Relaxed structures from a DFT study of an O vacancy holding one H in amorphous In-Ga-Sn-Zn oxide (In:Ga:Sn:Zn = 2:1:1:2)

They can include metastable forms and reference structures, such as a clean host or a free molecule. Learned potentials proposed many of the starting structures, and made any amorphous part.

A periodic cell (Ga10HIn20O84Sn10Zn20, charge -1), relaxed in r2SCAN:
145
Lattice="12.1908 0 0 0 12.1908 0 0 0 12.1908" pbc="T T T"
O 5.553 0.176 0.121
O 7.161 10.063 0.091
O 8.282 7.469 0.299
O 11.963 0.562 0.411
O 8.443 2.177 0.521
Sn 4.049 1.601 0.57
O 2.222 2.478 0.658
Zn 3.332 7.19 0.662
O 3.334 5.269 1.061
O 11.062 6.211 1.143
O 5.279 7.293 1.137
O 9.842 11.178 1.11
In 0.217 2.568 1.216
Zn 5.393 5.282 1.162
Zn 5.792 10.906 1.325
In 12.056 8.221 1.463
In 8.574 9.596 1.641
O 8.185 4.497 1.738
O 2.07 8.255 1.664
Sn 2.399 10.267 1.925
O 0.368 10.253 1.971
In 8.793 6.54 2.056
O 4.409 9.949 2.266
H 2.587 12.113 2.251
O 10.742 3.496 2.36
O 1.141 4.411 2.448
In 11.336 11.917 2.385
Sn 8.813 2.675 2.528
O 10.186 8.571 2.47
O 7.156 10.693 2.733
O 7.074 1.655 2.871
O 5.184 4.479 2.946
O 0.329 1.462 3.027
Sn 11.648 5.284 2.953
In 5.342 8.187 3.03
Sn 3.011 4.856 3.103
O 7.504 7.924 3.09
O 9.81 1.028 3.206
Sn 5.105 2.24 3.252
O 0.243 7.139 3.424
Zn 2.136 1.289 3.464
O 3.623 6.847 3.519
O 3.192 2.862 3.677
O 9.965 6.153 3.745
Ga 6.962 12.147 3.738
Zn 1.985 7.909 3.779
O 5.115 0.243 3.882
O 2.319 9.896 4.015
In 11.117 2.225 4.438
O 8.834 3.305 4.532
In 10.696 8.141 4.505
O 11.586 11.416 4.539
Zn 6.255 4.74 4.584
Zn 3.885 11.121 4.564
O 11.616 4.306 4.872
O 2.337 0.187 5.006
O 5.874 2.86 5.045
O 2.452 5.288 5.065
O 5.446 8.133 5.078
Ga 0.934 10.54 5.139
Zn 7.385 7.921 5.161
O 7.657 5.845 5.26
O 7.86 12.172 5.307
In 9.649 5.075 5.525
O 0.114 8.914 5.554
O 9.271 9.408 5.555
In 9.795 11.491 5.595
In 3.996 6.771 5.78
In 7.774 1.995 5.962
O 10.007 1.462 6.095
O 0.355 2.015 6.124
In 1.22 4.024 6.113
O 2.515 8.144 6.345
O 5.156 5.177 6.377
O 4.364 10.589 6.352
O 10.56 7.002 6.453
Zn 4.707 3.205 6.696
Sn 2.019 0.908 6.856
O 2.795 2.804 6.875
O 1.516 10.921 6.901
O 5.921 1.05 7.015
In 0.61 7.513 7.099
O 7.407 7.787 7.219
In 7.059 5.614 7.28
Ga 11.243 1.443 7.509
O 7.222 3.359 7.5
O 0.389 5.358 7.493
In 9.363 8.56 7.53
O 9.266 4.897 7.605
Ga 5.005 11.823 7.587
Sn 3.302 9.498 7.676
O 10.586 11.714 7.747
O 3.435 0.474 8.214
O 4.489 7.842 8.157
O 8.384 1.29 8.307
Zn 10.761 5.788 8.334
O 11.602 8.865 8.423
O 0.669 0.901 8.457
Zn 6.246 8.783 8.502
Ga 6.501 1.833 8.627
O 8.343 10.149 8.631
In 0.26 10.897 8.604
O 10.871 2.713 8.794
O 4.914 2.962 8.82
Ga 9.002 11.851 8.814
O 1.886 7.04 8.908
O 4.909 10.41 8.864
In 8.904 3.353 9.005
O 2.084 9.848 9.245
Zn 1.302 5.263 9.298
O 6.742 5.522 9.277
O 9.543 7.336 9.313
Zn 3.215 2.106 9.42
Ga 3.6 7.048 9.586
O 6.266 0.36 9.756
O 1.895 3.532 9.93
Zn 0.144 2.677 10.022
O 11.71 6.08 10.085
Sn 5.549 4.245 10.255
O 3.927 5.421 10.318
Sn 11.215 8.086 10.254
O 6.842 8.255 10.262
O 7.267 2.854 10.372
Zn 4.606 11.726 10.41
In 8.035 6.533 10.592
Zn 8.22 9.688 10.605
O 0.012 11.153 10.612
O 9.188 12.05 10.669
O 9.203 4.712 10.884
O 3.185 0.773 10.995
Ga 2.053 9.244 10.998
O 3.485 8.089 11.12
O 10.091 9.453 11.18
In 7.435 0.799 11.466
Zn 1.394 0.034 11.587
O 0.504 8.349 11.568
O 4.612 3.169 11.668
O 11.824 3.45 11.672
Zn 2.748 4.086 11.728
Zn 11.015 5.138 11.701
Ga 10.68 11.346 11.661
O 6.577 5.061 11.861
Ga 8.036 3.882 12.102
Zn 6.316 8.269 12.113
O 2.516 10.629 12.121

A periodic cell (Ga10HIn20O84Sn10Zn20, charge -1), relaxed in HSE06:
145
Lattice="12.1908 0 0 0 12.1908 0 0 0 12.1908" pbc="T T T"
O 5.58 0.18 0.124
O 7.188 9.994 0.154
O 8.302 7.377 0.262
O 11.963 0.567 0.425
O 8.422 2.198 0.525
Sn 4.06 1.599 0.57
O 2.225 2.45 0.675
Zn 3.327 7.183 0.673
O 3.321 5.254 1.063
O 11.072 6.219 1.147
O 5.275 7.266 1.146
O 9.875 11.158 1.126
In 0.221 2.566 1.226
Zn 5.377 5.267 1.161
Zn 5.807 10.895 1.32
In 12.048 8.228 1.463
O 8.208 4.509 1.745
O 2.057 8.257 1.663
In 8.58 9.638 1.716
Sn 2.4 10.258 1.924
O 0.374 10.25 1.979
In 8.806 6.556 2.055
O 4.407 9.925 2.235
H 2.606 12.092 2.233
O 10.745 3.505 2.357
In 11.353 11.924 2.389
Sn 8.817 2.687 2.526
O 1.134 4.417 2.462
O 10.177 8.564 2.48
O 7.156 10.729 2.751
O 7.072 1.686 2.883
O 5.174 4.47 2.948
Sn 11.64 5.287 2.945
O 0.321 1.469 3.037
In 5.321 8.18 3.014
Sn 3.002 4.849 3.094
O 7.492 7.931 3.072
O 9.822 1.052 3.187
Sn 5.101 2.248 3.246
O 0.227 7.134 3.405
Zn 2.127 1.307 3.477
O 3.594 6.838 3.508
O 3.199 2.868 3.651
O 9.963 6.157 3.744
Ga 6.955 12.18 3.746
Zn 1.961 7.919 3.765
O 5.109 0.259 3.875
O 2.321 9.911 4.012
In 11.107 2.236 4.437
O 8.841 3.304 4.532
In 10.708 8.136 4.515
O 11.579 11.393 4.534
Zn 6.24 4.724 4.59
Zn 3.868 11.151 4.589
O 11.604 4.312 4.864
O 2.338 0.214 5.02
O 5.857 2.85 5.048
O 5.424 8.105 5.049
O 2.457 5.269 5.055
Zn 7.349 7.875 5.148
Ga 0.928 10.529 5.143
O 7.883 0.007 5.292
O 7.65 5.826 5.262
In 9.643 5.078 5.515
O 0.164 8.867 5.524
O 9.326 9.434 5.57
In 9.807 11.505 5.61
In 3.976 6.757 5.745
In 7.773 2.001 5.952
O 10.013 1.46 6.092
O 0.342 2.037 6.124
In 1.204 4.035 6.104
O 5.152 5.194 6.376
O 10.542 7.014 6.448
O 2.546 8.137 6.385
O 4.343 10.588 6.372
Zn 4.683 3.223 6.698
Sn 1.999 0.925 6.855
O 2.77 2.816 6.855
O 1.484 10.943 6.893
O 5.942 1.025 7.019
In 0.635 7.531 7.117
O 7.404 7.779 7.204
In 7.056 5.607 7.277
Ga 11.236 1.449 7.512
O 7.236 3.35 7.483
O 0.397 5.388 7.472
In 9.346 8.567 7.517
O 9.267 4.893 7.592
Ga 4.982 11.835 7.592
Sn 3.329 9.484 7.705
O 10.578 11.722 7.76
O 3.422 0.502 8.198
O 4.504 7.861 8.203
O 8.394 1.289 8.325
Zn 10.757 5.818 8.3
O 0.66 0.906 8.44
O 11.625 8.869 8.421
Zn 6.263 8.781 8.524
Ga 6.508 1.831 8.612
O 8.347 10.143 8.642
In 0.263 10.91 8.602
O 10.862 2.715 8.798
O 4.924 2.967 8.805
Ga 8.998 11.847 8.829
O 1.898 7.038 8.911
O 4.905 10.43 8.87
In 8.9 3.354 8.99
O 2.085 9.846 9.238
Zn 1.293 5.27 9.287
O 6.763 5.497 9.27
O 9.555 7.352 9.29
Zn 3.227 2.11 9.441
Ga 3.605 7.039 9.599
O 6.267 0.378 9.76
O 1.885 3.536 9.927
Zn 0.125 2.699 10.034
O 11.698 6.098 10.075
Sn 5.555 4.234 10.249
Sn 11.219 8.095 10.236
O 7.27 2.858 10.35
O 3.949 5.412 10.304
O 6.867 8.237 10.273
Zn 4.624 11.734 10.422
In 8.063 6.518 10.547
Zn 8.228 9.678 10.635
O 12.185 11.186 10.598
O 9.159 12.032 10.69
O 9.205 4.701 10.875
O 3.195 0.761 11.015
Ga 2.045 9.233 10.993
O 3.457 8.07 11.128
O 10.105 9.449 11.166
In 7.429 0.85 11.445
Zn 1.393 0.019 11.61
O 4.587 3.138 11.622
O 0.484 8.362 11.563
O 11.848 3.47 11.696
Zn 2.739 4.058 11.734
Zn 11.017 5.149 11.698
Ga 10.674 11.338 11.663
O 6.557 5.02 11.862
Ga 8.045 3.908 12.114
O 2.495 10.608 12.125
Zn 6.392 8.194 12.15

A periodic cell (Ga10In20O85Sn10Zn20), relaxed in r2SCAN:
145
Lattice="12.1908 0 0 0 12.1908 0 0 0 12.1908" pbc="T T T"
O 7.019 10.202 0.096
O 11.885 0.509 0.337
Sn 3.703 1.375 0.365
O 2.071 2.504 0.422
O 8.201 7.537 0.369
O 8.446 2.157 0.599
Zn 3.35 7.175 0.639
O 5.522 0.569 0.699
O 3.424 5.262 1.044
O 9.767 11.18 1.124
In 0.156 2.511 1.198
O 11.079 6.211 1.162
O 5.274 7.319 1.168
Zn 5.48 5.303 1.268
In 12.047 8.221 1.433
Zn 5.716 11.01 1.458
O 2.078 8.242 1.619
In 8.536 9.564 1.578
Sn 2.394 10.275 1.738
O 2.829 0.09 1.767
O 8.238 4.527 1.76
O 0.362 10.271 1.816
In 8.816 6.564 2.088
In 11.293 11.894 2.349
O 10.78 3.492 2.435
O 4.368 9.948 2.356
O 1.179 4.362 2.46
O 10.169 8.554 2.461
Sn 8.843 2.727 2.576
O 3.458 2.645 2.811
O 7.187 10.665 2.752
O 0.338 1.408 3.009
O 7.088 1.749 2.954
Sn 3.08 4.765 3.002
Sn 11.697 5.28 2.973
O 5.284 4.46 3.062
In 5.347 8.174 3.069
O 9.796 1.043 3.211
O 7.496 7.882 3.161
Zn 2.185 1.201 3.284
O 0.264 7.146 3.422
Sn 5.236 2.231 3.546
O 3.559 6.777 3.534
Zn 2.01 7.956 3.692
Ga 7.119 12.161 3.7
O 9.992 6.124 3.775
O 5.255 0.235 3.852
O 2.196 10.01 3.889
Zn 3.856 11.142 4.33
In 11.149 2.206 4.439
In 10.647 8.1 4.504
O 11.513 11.347 4.458
O 8.83 3.296 4.602
Zn 6.3 4.757 4.706
O 11.667 4.304 4.9
O 2.792 0.569 4.963
O 2.729 4.829 5.016
O 5.43 8.004 5.103
Ga 0.801 10.419 5.051
Zn 7.376 7.854 5.207
O 5.852 2.889 5.287
O 7.908 12.187 5.316
O 7.705 5.821 5.366
In 9.689 5.046 5.573
O 0.056 8.847 5.586
O 9.278 9.384 5.585
In 9.805 11.46 5.641
In 3.978 6.617 5.714
O 10.057 1.452 6.128
O 0.401 1.984 6.087
In 7.845 1.971 6.107
O 4.287 10.464 6.101
In 1.23 3.985 6.168
O 2.493 8.013 6.263
O 5.191 5.176 6.509
O 10.547 6.959 6.507
O 1.421 11.031 6.684
Sn 2.051 0.866 6.772
Zn 4.681 3.299 6.902
O 6.056 0.925 7.076
O 2.76 2.799 7.143
In 0.581 7.486 7.132
Ga 5.008 11.716 7.226
O 7.422 7.753 7.253
In 7.105 5.581 7.396
Ga 11.302 1.414 7.533
O 0.417 5.362 7.496
Sn 3.404 9.338 7.539
O 7.205 3.307 7.63
In 9.364 8.544 7.553
O 9.275 4.824 7.655
O 10.59 11.692 7.757
O 3.517 0.339 8.069
O 4.526 7.723 8.124
O 0.736 0.849 8.414
O 8.353 1.23 8.392
Zn 10.714 5.79 8.377
O 11.593 8.844 8.433
Zn 6.283 8.753 8.495
In 0.299 10.87 8.509
O 8.361 10.127 8.648
O 4.987 10.338 8.58
Ga 6.461 1.673 8.747
O 10.86 2.636 8.835
O 4.898 2.851 8.906
Ga 9.036 11.815 8.865
O 1.909 7.071 8.953
In 8.888 3.294 9.079
O 2.159 9.838 9.073
Zn 3.032 2.198 9.234
Zn 1.249 5.313 9.337
O 6.67 5.494 9.376
O 9.489 7.33 9.358
Ga 3.663 6.925 9.556
O 1.788 3.583 9.948
Zn 4.292 11.727 9.883
O 6.085 0.325 10.005
Zn 0.066 2.74 10.117
O 11.674 6.087 10.089
O 3.921 5.3 10.322
Sn 11.149 8.111 10.276
O 6.803 8.289 10.296
Sn 5.553 4.115 10.363
O 7.254 2.785 10.46
O 12.061 11.068 10.502
Zn 8.151 9.759 10.635
In 7.962 6.55 10.667
O 9.062 11.984 10.729
O 2.996 0.695 10.758
Ga 2.068 9.092 10.812
O 9.153 4.732 10.905
O 3.545 8.011 11.063
O 10.015 9.412 11.277
O 0.507 8.309 11.509
Zn 1.259 12.06 11.481
In 7.302 0.755 11.652
O 11.584 3.401 11.737
Zn 2.799 4.102 11.702
Zn 10.971 5.164 11.714
Ga 10.607 11.334 11.662
O 4.575 3.041 11.794
O 6.565 4.999 11.934
O 2.488 10.507 11.913
Ga 8.055 3.847 12.141
Zn 6.192 8.386 12.109

A periodic cell (Ga10HIn20O84Sn10Zn20, charge +1), relaxed in r2SCAN:
145
Lattice="12.1908 0 0 0 12.1908 0 0 0 12.1908" pbc="T T T"
O 8.409 7.575 0.332
O 11.725 0.522 0.43
Sn 3.944 1.616 0.364
O 8.226 2.05 0.635
Zn 3.288 7.332 0.637
O 5.423 0.415 0.844
O 5.254 7.337 0.856
O 2.094 1.415 1.026
Zn 5.366 5.274 1.002
O 3.253 5.361 0.977
O 11.137 6.099 1.146
O 9.671 11.122 1.078
In 0.179 2.432 1.284
In 12.023 8.202 1.409
In 8.45 9.471 1.541
O 2.03 8.348 1.629
O 8.231 4.491 1.67
O 0.28 10.214 1.932
In 8.89 6.516 2.01
Sn 2.358 10.398 1.968
Zn 5.545 11.075 2.037
In 11.17 11.784 2.366
O 3.911 2.754 2.482
O 10.71 3.333 2.503
O 1.199 4.179 2.498
O 10.154 8.503 2.451
O 4.429 9.604 2.539
Sn 8.664 2.733 2.553
O 7.33 10.802 2.738
Sn 3.157 4.737 2.945
In 5.415 7.578 2.893
Zn 2.149 0.733 3.019
O 5.342 5.153 2.961
Sn 11.698 5.184 2.955
O 0.272 1.243 3.072
O 6.886 1.683 3.145
O 7.509 7.85 3.079
O 9.523 0.952 3.2
O 0.207 7.047 3.428
O 3.406 6.765 3.539
Ga 7.823 0.098 3.57
Zn 1.882 7.904 3.647
O 9.972 6.043 3.726
Sn 4.93 1.851 3.925
O 5.111 12.042 3.936
O 2.176 9.804 4.082
Zn 6.628 4.538 4.314
In 11.168 2.161 4.417
H 4.266 11.868 4.389
O 8.501 3.406 4.528
In 10.642 8.06 4.487
Zn 4.171 9.632 4.506
O 11.415 11.327 4.491
O 3.036 1.172 4.792
O 11.611 4.274 4.893
O 2.815 4.699 4.954
O 5.32 8.066 4.966
Zn 7.354 7.949 5.139
Ga 0.743 10.423 5.08
O 5.66 3.061 5.262
O 7.598 5.879 5.295
O 7.94 12.17 5.387
In 9.614 5.075 5.543
O 0.022 8.852 5.612
O 9.251 9.356 5.555
In 3.937 6.553 5.673
In 9.812 11.402 5.804
O 10.048 1.59 6.095
O 0.421 2.016 6.056
In 1.223 4.042 6.102
In 7.813 1.97 6.153
O 4.157 10.556 6.174
O 2.579 8.061 6.361
O 10.532 6.967 6.469
O 1.322 11.3 6.602
Sn 2.114 1.018 6.679
Zn 4.637 3.448 6.943
O 4.971 5.344 6.898
O 6.045 1.006 7.111
O 2.716 2.919 7.207
In 0.633 7.57 7.155
O 7.391 7.836 7.161
Ga 5 11.791 7.248
In 7.012 5.655 7.298
O 0.484 5.444 7.449
Ga 11.315 1.537 7.518
In 9.364 8.514 7.529
O 7.192 3.384 7.568
O 9.277 4.889 7.598
Sn 3.45 9.381 7.676
O 10.628 11.823 7.795
O 3.49 0.422 8.027
O 4.633 7.877 8.239
Zn 10.752 5.8 8.32
O 8.359 1.282 8.377
O 11.662 8.942 8.421
O 0.756 1.05 8.47
Zn 6.391 8.88 8.488
O 8.4 10.165 8.604
O 5.033 10.476 8.627
In 0.365 11.056 8.568
Ga 6.497 1.719 8.845
O 10.886 2.779 8.815
O 4.916 2.899 8.923
Ga 9.037 11.869 8.888
In 8.885 3.396 9.024
O 1.948 7.155 8.986
O 2.182 9.99 9.12
Zn 3.05 2.247 9.211
Zn 1.288 5.377 9.287
O 6.821 5.582 9.315
O 9.531 7.364 9.355
Ga 3.691 7.095 9.597
Zn 4.328 11.847 9.94
Zn 0.173 2.671 10.036
O 1.883 3.689 9.998
O 11.709 6.082 10.05
O 6.121 0.411 10.142
Sn 5.626 4.257 10.23
Sn 11.24 8.115 10.223
O 4.039 5.492 10.336
O 6.854 8.341 10.284
O 7.25 2.906 10.359
Zn 8.275 9.68 10.627
O 0.043 11.189 10.591
In 8 6.586 10.719
O 9.135 12.005 10.723
O 3.123 0.919 10.787
O 9.236 4.668 10.933
Ga 2.057 9.343 10.923
O 3.61 8.276 11.068
O 10.142 9.465 11.192
Zn 2.811 4.411 11.537
O 0.569 8.345 11.503
Zn 1.33 0.049 11.719
Zn 11.051 5.064 11.662
Ga 10.66 11.343 11.658
O 4.535 3.332 11.813
O 12.014 3.427 11.757
O 6.645 5.039 11.842
Zn 5.777 8.722 11.824
In 7.324 0.289 11.876
Ga 8.02 3.737 12.038
O 2.537 10.688 12.079
O 7.035 10.298 12.188

A periodic cell (Ga10HIn20O84Sn10Zn20, charge +1), relaxed in HSE06:
145
Lattice="12.1908 0 0 0 12.1908 0 0 0 12.1908" pbc="T T T"
O 7.148 10.315 0.006
Sn 3.953 1.585 0.333
O 11.763 0.534 0.422
O 8.264 7.589 0.358
O 8.214 2.064 0.638
Zn 3.279 7.331 0.625
O 5.423 0.4 0.832
O 5.239 7.326 0.891
O 2.117 1.454 1.01
O 3.26 5.347 0.983
Zn 5.363 5.269 1.021
O 11.102 6.126 1.146
O 9.736 11.14 1.09
In 0.195 2.447 1.288
In 12.011 8.211 1.407
O 2.02 8.354 1.628
In 8.504 9.53 1.569
O 8.239 4.505 1.666
O 0.276 10.208 1.929
In 8.85 6.547 2.025
Sn 2.349 10.394 1.967
Zn 5.536 11.093 2.087
In 11.216 11.808 2.365
O 3.897 2.772 2.518
O 10.706 3.349 2.494
O 1.181 4.216 2.493
O 10.133 8.494 2.454
Sn 8.665 2.756 2.55
O 4.435 9.601 2.565
O 7.352 10.846 2.724
Sn 3.145 4.739 2.944
Sn 11.669 5.198 2.94
In 5.387 7.579 2.918
Zn 2.159 0.733 3.008
O 5.327 5.154 2.982
O 0.276 1.269 3.071
O 6.882 1.711 3.142
O 7.477 7.846 3.112
O 9.529 0.985 3.182
O 0.175 7.054 3.403
O 3.386 6.755 3.54
Ga 7.838 0.14 3.562
Zn 1.861 7.895 3.621
O 9.95 6.052 3.721
Sn 4.926 1.866 3.929
O 5.115 12.07 3.945
O 2.158 9.79 4.078
Zn 6.606 4.525 4.336
In 11.161 2.185 4.407
H 4.27 11.895 4.391
O 8.504 3.405 4.526
In 10.635 8.056 4.497
Zn 4.13 9.62 4.525
O 11.421 11.314 4.478
O 3.043 1.16 4.798
O 11.593 4.285 4.874
O 2.789 4.71 4.946
O 5.283 8.047 4.979
Ga 0.737 10.403 5.084
Zn 7.304 7.907 5.154
O 5.653 3.039 5.281
O 7.585 5.856 5.319
O 7.975 0.003 5.37
In 9.6 5.081 5.536
O 0.038 8.815 5.604
O 9.298 9.386 5.573
In 3.911 6.542 5.667
In 9.833 11.418 5.796
O 0.423 2.035 6.038
O 10.064 1.597 6.086
In 1.206 4.046 6.083
In 7.826 1.965 6.162
O 4.153 10.543 6.194
O 2.598 8.063 6.378
O 10.481 6.971 6.454
O 1.306 11.313 6.583
Sn 2.104 1.024 6.662
O 4.974 5.351 6.873
Zn 4.617 3.46 6.951
O 6.084 0.963 7.13
O 2.698 2.925 7.191
In 0.658 7.574 7.164
O 7.38 7.835 7.167
Ga 4.986 11.793 7.248
In 7.003 5.641 7.308
O 0.456 5.449 7.408
Ga 11.328 1.54 7.507
In 9.344 8.524 7.515
O 7.2 3.37 7.566
O 9.278 4.871 7.59
Sn 3.461 9.373 7.692
O 10.641 11.832 7.781
O 3.485 0.439 7.999
Zn 10.735 5.832 8.288
O 4.617 7.879 8.283
O 0.766 1.04 8.432
O 8.378 1.288 8.386
O 11.677 8.936 8.416
Zn 6.369 8.85 8.519
O 8.44 10.18 8.601
O 5.028 10.479 8.627
In 0.378 11.063 8.552
Ga 6.51 1.717 8.841
O 10.879 2.756 8.82
O 4.925 2.892 8.924
O 1.934 7.104 8.932
Ga 9.068 11.882 8.888
In 8.888 3.391 9.012
O 2.168 9.962 9.103
Zn 3.044 2.238 9.196
Zn 1.251 5.346 9.253
O 6.825 5.57 9.317
O 9.538 7.38 9.341
Ga 3.65 7.067 9.603
O 1.863 3.672 9.999
O 11.692 6.092 10.035
Zn 4.369 11.833 9.951
Zn 0.139 2.7 10.061
O 6.148 0.424 10.158
Sn 5.632 4.245 10.23
Sn 11.245 8.122 10.203
O 7.265 2.92 10.348
O 4.039 5.455 10.304
O 6.91 8.331 10.287
Zn 8.32 9.701 10.596
O 0.041 11.192 10.568
In 8.034 6.569 10.693
O 9.161 12.006 10.724
O 3.142 0.892 10.777
O 9.226 4.686 10.935
Ga 2.029 9.331 10.924
O 3.481 8.191 11.061
O 10.16 9.441 11.215
Zn 2.833 4.395 11.529
O 0.533 8.346 11.505
Zn 1.34 0.034 11.724
Zn 11.047 5.087 11.665
Ga 10.684 11.342 11.656
O 4.535 3.299 11.8
O 11.995 3.445 11.783
O 6.626 5.025 11.842
In 7.345 0.296 11.878
Ga 8.014 3.747 12.037
Zn 6.118 8.595 12.003
O 2.514 10.668 12.079

A periodic cell (Ga10HIn20O84Sn10Zn20, charge +1), relaxed in r2SCAN:
145
Lattice="12.1908 0 0 0 12.1908 0 0 0 12.1908" pbc="T T T"
Ga 8.079 3.836 0.032
O 6.944 10.063 0.039
O 11.707 0.516 0.421
Sn 4.035 1.536 0.4
O 8.492 7.486 0.378
O 5.658 0.435 0.594
O 1.946 1.651 0.599
O 8.401 2.119 0.707
Zn 3.274 7.334 0.684
O 3.18 5.396 1.023
O 5.241 7.292 0.969
Zn 5.347 5.264 1.144
O 9.674 11.119 1.097
In 12.142 2.459 1.248
O 11.205 6.112 1.214
H 1.855 1.042 1.36
In 12.054 8.189 1.471
In 8.538 9.422 1.487
Zn 5.803 10.91 1.46
O 2.059 8.399 1.674
O 8.153 4.44 1.88
O 0.259 10.218 1.949
Sn 2.316 10.48 1.948
In 8.85 6.461 2.111
O 3.785 1.876 2.435
O 4.42 9.876 2.365
In 11.171 11.809 2.384
O 10.712 3.421 2.531
O 10.173 8.482 2.498
O 1.234 4.192 2.605
Sn 8.657 2.589 2.695
O 7.274 10.559 2.736
In 5.409 8.021 2.884
O 0.426 1.314 2.994
O 5.077 4.619 2.951
Sn 11.727 5.207 3.027
Sn 3.059 4.954 3.05
O 7.475 7.746 3.141
O 6.909 1.546 3.237
Zn 2.231 0.676 3.307
O 9.77 1.013 3.307
O 3.564 6.897 3.546
O 0.3 7.058 3.486
Zn 1.958 7.999 3.72
O 10.005 6.074 3.797
Ga 7.208 11.948 3.84
Sn 4.919 1.617 4.064
O 2.259 9.906 4.078
O 5.378 11.898 4.314
In 11.279 2.137 4.419
Zn 6.484 4.473 4.36
Zn 4.312 10.223 4.409
In 10.679 8.078 4.529
O 11.577 11.415 4.497
O 8.467 3.367 4.609
O 11.605 4.266 4.948
O 3.053 1.143 4.992
O 5.321 8.358 4.971
O 2.704 4.963 5.051
Ga 0.837 10.447 5.129
Zn 7.29 7.862 5.15
O 5.509 3.03 5.268
O 7.526 5.798 5.292
O 8.017 12.104 5.449
In 9.583 5.04 5.556
O 0.08 8.876 5.622
O 9.351 9.408 5.591
In 4.03 6.753 5.714
In 9.921 11.454 5.718
O 10.098 1.59 6.111
In 7.906 1.921 6.146
O 0.443 2.035 6.123
In 1.203 4.085 6.174
O 3.971 10.588 6.26
O 2.534 8.063 6.417
O 10.546 6.971 6.496
O 1.29 11.338 6.685
Sn 2.101 1.044 6.819
O 5.01 5.396 6.843
Zn 4.548 3.532 6.922
O 6.042 0.974 6.987
In 0.607 7.551 7.178
O 7.404 7.793 7.15
Ga 4.96 11.791 7.194
O 2.69 2.979 7.288
In 7.03 5.614 7.342
O 0.437 5.445 7.544
In 9.366 8.535 7.528
Ga 11.29 1.547 7.566
O 7.189 3.322 7.584
O 9.242 4.881 7.618
Sn 3.421 9.368 7.724
O 10.612 11.814 7.803
O 3.541 0.49 8.102
O 4.623 7.849 8.239
Zn 10.718 5.809 8.348
O 8.377 1.292 8.36
O 11.652 8.931 8.448
Zn 6.393 8.878 8.455
O 0.729 1.07 8.564
O 8.351 10.142 8.632
O 5.053 10.452 8.598
In 0.311 11.017 8.568
Ga 6.461 1.753 8.652
O 10.856 2.808 8.846
Ga 8.997 11.849 8.848
O 4.949 2.954 8.949
In 8.852 3.408 9.098
O 1.962 7.142 9.055
O 2.159 9.984 9.164
Zn 3.117 2.275 9.299
O 9.529 7.36 9.346
Zn 1.262 5.38 9.367
O 6.943 5.407 9.373
Ga 3.709 7.051 9.617
O 6.211 0.407 9.923
Zn 4.431 11.829 9.902
Zn 0.18 2.68 10.033
O 1.905 3.688 10.063
O 11.691 6.115 10.096
O 6.837 8.242 10.239
Sn 11.205 8.137 10.262
Sn 5.664 4.205 10.358
O 4.101 5.48 10.402
O 7.302 2.827 10.55
Zn 8.168 9.704 10.635
O 12.147 11.18 10.573
In 8.04 6.572 10.74
O 9.109 12.023 10.699
O 3.265 0.858 10.804
Ga 2.064 9.307 10.942
O 9.241 4.703 11.028
O 3.638 8.253 11.098
O 10.057 9.473 11.197
Zn 1.295 0.037 11.531
O 0.545 8.37 11.537
In 7.41 0.757 11.596
Zn 2.816 4.41 11.604
O 11.946 3.462 11.722
Zn 11.064 5.137 11.716
Ga 10.608 11.346 11.675
Zn 5.72 8.544 11.765
O 4.526 3.31 11.904
O 6.638 5.051 11.956
O 2.476 10.707 12.063
